Relaxed surfaces of Fe6Ga2B (P-62m)

Miller indices refer to the conventional cell with roughly a = 6.4 Å, c = 2.9 Å. A slab's termination, or an adsorbate's site, needn't be the most stable one. Unless it was free, the lattice is the bulk crystal's, which may come from another functional.

A (10-11) slab (8 B, 48 Fe and 16 Ga atoms, net moment 122.5 μB), relaxed in r2SCAN:
72
Lattice="6.4316 0 0 0 12.5705 0 0 0 24.4627" pbc="T T F"
Fe 1.802 0.274 7.346
Fe 1.038 2.554 7.634
Fe 4.332 8.599 7.598
Ga 6.237 4.723 7.746
Ga 3.168 10.833 7.698
Fe 2.231 5.041 8.042
Fe 5.578 11.357 7.958
B 6.368 0.757 8.301
Fe 4.117 0.628 8.412
B 3.155 6.918 8.4
Fe 0.921 6.974 8.439
Ga 3.341 2.948 8.475
Ga 0.126 9.246 8.552
Fe 5.652 2.604 9.126
Fe 2.482 8.822 9.075
Fe 4.358 5.227 9.229
Fe 1.2 11.465 9.259
Fe 1.569 1.389 9.681
Fe 4.783 7.641 9.683
Fe 1.223 3.804 10.014
Fe 4.434 10.116 9.952
Fe 5.674 0.215 10.267
Fe 2.422 6.47 10.327
Ga 6.406 5.939 10.497
Ga 3.223 12.238 10.534
Fe 4.061 2.012 10.935
Fe 0.867 8.314 10.933
B 0.038 2.042 10.978
B 3.242 8.316 10.954
Ga 0.023 10.65 11.334
Ga 3.246 4.345 11.356
Fe 5.659 3.868 11.629
Fe 2.45 10.148 11.617
Fe 1.174 0.262 11.874
Fe 4.38 6.531 11.897
Fe 4.8 8.983 12.201
Fe 1.584 2.7 12.262
Fe 1.164 5.151 12.566
Fe 4.39 11.42 12.588
Fe 5.665 1.534 12.846
Fe 2.444 7.814 12.833
Ga 3.239 1.032 13.128
Ga 0.03 7.338 13.107
B 0.026 3.367 13.509
Fe 4.083 3.369 13.529
B 3.254 9.641 13.485
Fe 0.845 9.67 13.528
Ga 0.007 12.015 13.929
Ga 3.19 5.744 13.966
Fe 5.638 5.212 14.136
Fe 2.458 11.467 14.196
Fe 4.439 7.878 14.449
Fe 1.218 1.566 14.511
Fe 1.567 4.041 14.779
Fe 4.785 10.293 14.782
Fe 4.416 0.217 15.204
Fe 1.142 6.456 15.234
Fe 2.436 9.078 15.336
Fe 5.697 2.86 15.388
Ga 3.342 2.437 15.911
Fe 4.137 4.708 16.024
Ga 0.125 8.735 15.988
B 6.371 4.764 16.063
Fe 0.901 11.054 16.051
B 3.152 10.925 16.161
Fe 5.447 6.641 16.42
Fe 2.363 0.326 16.505
Ga 3.021 6.96 16.717
Ga 6.384 0.849 16.765
Fe 4.254 9.128 16.829
Fe 1.116 3.083 16.865
Fe 5.018 11.408 17.116
